Relaxed structures: P63/mmc LaSeF(10-10) on P4/nmm CaHCl(001)

2 cells of LaSeF(10-10) on 5 of CaHCl(001), with [1-210] along [120]; the film is strained by +3.9% and +1.2% in the plane and −1.4% along its normal. The learned potential PET-MAD placed the film on the substrate, for up to three pairs of terminations. DFT then relaxed up to 6 Å on each side of the interface, with the rest of the substrate held and the rest of the film rigid, and the same atoms of each slab alone.

The interface (30 Ca, 30 Cl, 20 F, 30 H, 20 La and 20 Se atoms), relaxed in r2SCAN+rVV10:
150
Lattice="3.8077 7.6155 0 -7.6155 3.8077 0 0 0 53.76" pbc="T T F"
Cl -5.71 3.813 7.35
Cl -1.902 3.813 7.35
Cl 1.905 3.813 7.35
Cl -1.902 7.621 7.35
Cl 1.905 7.621 7.35
Ca -3.806 1.907 8.498
Ca 0.002 1.907 8.498
Ca -3.806 5.715 8.498
Ca 0.002 5.715 8.498
Ca -3.806 9.522 8.498
H -0.001 0.002 9.807
H -1.905 1.907 9.807
H -3.809 3.809 9.807
H -0.001 3.809 9.807
H -5.713 5.715 9.807
H -1.905 5.715 9.807
H 1.902 5.715 9.807
H -3.809 7.617 9.807
H -0.001 7.617 9.807
H -1.905 9.523 9.807
Ca -5.714 3.81 11.119
Ca -1.906 3.811 11.119
Ca 1.901 3.81 11.119
Ca -1.906 7.618 11.119
Ca 1.901 7.618 11.119
Cl -3.808 1.904 12.178
Cl 0 1.904 12.178
Cl -3.808 5.712 12.178
Cl 0 5.712 12.178
Cl -3.808 9.519 12.178
Cl -5.712 3.808 14.222
Cl -1.904 3.808 14.222
Cl 1.904 3.808 14.222
Cl -1.904 7.615 14.222
Cl 1.904 7.615 14.222
Ca -3.808 1.904 15.281
Ca 0 1.904 15.281
Ca -3.808 5.712 15.281
Ca 0 5.712 15.281
Ca -3.808 9.519 15.281
H 0 0 16.604
H -1.904 1.904 16.604
H -3.808 3.808 16.604
H 0 3.808 16.604
H -5.712 5.712 16.604
H -1.904 5.712 16.604
H 1.904 5.712 16.604
H -3.808 7.615 16.604
H 0 7.615 16.604
H -1.904 9.519 16.604
Ca -5.712 3.808 17.926
Ca -1.904 3.808 17.926
Ca 1.904 3.808 17.926
Ca -1.904 7.615 17.926
Ca 1.904 7.615 17.926
Cl -3.808 1.904 18.986
Cl 0 1.904 18.986
Cl -3.808 5.712 18.986
Cl 0 5.712 18.986
Cl -3.808 9.519 18.986
Cl -5.712 3.808 21.029
Cl -1.904 3.808 21.029
Cl 1.904 3.808 21.029
Cl -1.904 7.615 21.029
Cl 1.904 7.615 21.029
Ca -3.827 1.922 22.065
Ca 0.002 1.887 22.111
Ca -3.815 5.714 22.099
Ca 0.005 5.707 22.06
Ca -3.801 9.522 22.096
H -1.954 1.899 23.349
H -0.002 7.628 23.344
H -3.821 3.817 23.432
H -0.004 3.807 23.371
H -1.895 5.705 23.359
H 1.922 5.718 23.406
H -3.808 7.619 23.448
H -1.91 9.539 23.424
H -3.803 11.399 23.426
H -5.697 5.706 23.473
Ca -1.881 3.782 24.652
Ca 1.841 3.83 24.745
Ca -1.842 7.601 24.658
Ca 1.849 7.632 24.655
Ca -5.701 3.836 24.836
Cl -0.23 1.87 25.77
Cl -0.001 5.775 25.801
Cl -3.512 5.658 25.887
Cl -3.75 9.521 25.923
Cl -0.056 9.451 25.902
F -5.667 7.376 26.917
F -5.722 4.117 27.209
La -4.871 6.098 28.528
La -2.795 10.092 28.657
Se -1.997 7.224 29.487
Se -0.008 1.437 29.712
Se -3.792 3.344 29.724
Se 1.953 5.337 29.69
La -0.954 4.331 30.863
F -4.784 6.23 30.918
La 0.966 8.128 30.875
F -2.829 10.045 30.987
F -0.068 6.254 32.022
La -3.845 8.138 32.047
F -1.888 2.433 32.068
La -5.699 4.343 32.094
Se 0.918 3.411 33.269
Se -2.848 5.284 33.263
Se 2.808 7.199 33.283
Se -0.937 9.076 33.281
La -1.92 2.435 34.494
F -5.73 4.34 34.463
La -0.016 6.243 34.494
F -3.826 8.147 34.463
La -4.776 6.243 35.648
La -2.872 10.051 35.648
F -0.972 4.341 35.679
F 0.932 8.149 35.679
Se -0.015 1.483 36.866
Se -3.82 3.391 36.867
Se 1.889 5.291 36.866
Se -1.917 7.199 36.867
La -0.968 4.339 38.086
F -4.778 6.243 38.054
La 0.936 8.147 38.086
F -2.874 10.051 38.054
La -5.728 4.339 39.239
La -3.824 8.147 39.239
F -1.924 2.438 39.27
F -0.02 6.245 39.27
Se 0.944 3.377 40.454
Se -2.885 5.298 40.455
Se 2.848 7.185 40.454
Se -0.981 9.106 40.455
F -5.735 4.342 41.64
F -3.831 8.149 41.64
La -1.924 2.443 41.678
La -0.02 6.25 41.678
F -0.969 4.343 42.855
La -4.785 6.244 42.852
F 0.935 8.151 42.855
La -2.881 10.052 42.852
Se -0.013 1.481 44.017
Se -3.835 3.402 44.021
Se 1.891 5.289 44.017
Se -1.931 7.21 44.021
La -0.98 4.332 45.191
La 0.924 8.14 45.191
F -1.934 2.427 46.364
F -0.03 6.234 46.364

The strained slab of P63/mmc LaSeF(10-10) alone (20 F, 20 La and 20 Se atoms), relaxed in r2SCAN+rVV10:
60
Lattice="3.8077 7.6155 0 -7.6155 3.8077 0 0 0 32" pbc="T T F"
F -5.768 4.316 6.497
F -3.856 8.146 6.498
La -4.807 6.24 7.685
La -2.911 10.05 7.687
Se -0.06 1.492 8.815
Se -3.838 3.384 8.813
Se 1.845 5.301 8.814
Se -1.934 7.191 8.813
La -0.996 4.347 10.026
F -4.806 6.247 10.006
La 0.905 8.157 10.026
F -2.901 10.054 10.015
F -1.945 2.445 11.218
La -5.755 4.345 11.192
F -0.042 6.253 11.218
La -3.853 8.152 11.192
Se 0.9 3.402 12.397
Se -2.888 5.297 12.397
Se 2.804 7.21 12.399
Se -0.983 9.104 12.397
La -1.943 2.446 13.625
F -5.753 4.351 13.594
La -0.039 6.254 13.625
F -3.849 8.159 13.594
F -0.995 4.353 14.809
La -4.799 6.254 14.778
F 0.909 8.16 14.809
La -2.895 10.062 14.778
Se -0.037 1.494 15.997
Se -3.843 3.403 15.998
Se 1.866 5.302 15.997
Se -1.939 7.21 15.998
La -0.991 4.35 17.216
F -4.801 6.255 17.185
La 0.913 8.158 17.216
F -2.897 10.062 17.185
F -1.947 2.449 18.401
La -5.75 4.35 18.369
F -0.043 6.256 18.401
La -3.847 8.158 18.369
Se 0.922 3.389 19.585
Se -2.908 5.309 19.585
Se 2.826 7.196 19.585
Se -1.004 9.117 19.585
La -1.947 2.454 20.809
F -5.758 4.353 20.77
La -0.043 6.262 20.809
F -3.854 8.161 20.77
F -0.992 4.354 21.986
La -4.808 6.256 21.983
F 0.912 8.162 21.986
La -2.904 10.063 21.983
Se -0.036 1.493 23.148
Se 1.868 5.301 23.148
Se -3.858 3.413 23.152
Se -1.954 7.221 23.152
La -1.003 4.343 24.322
La 0.901 8.151 24.322
F -1.957 2.438 25.494
F -0.053 6.246 25.494
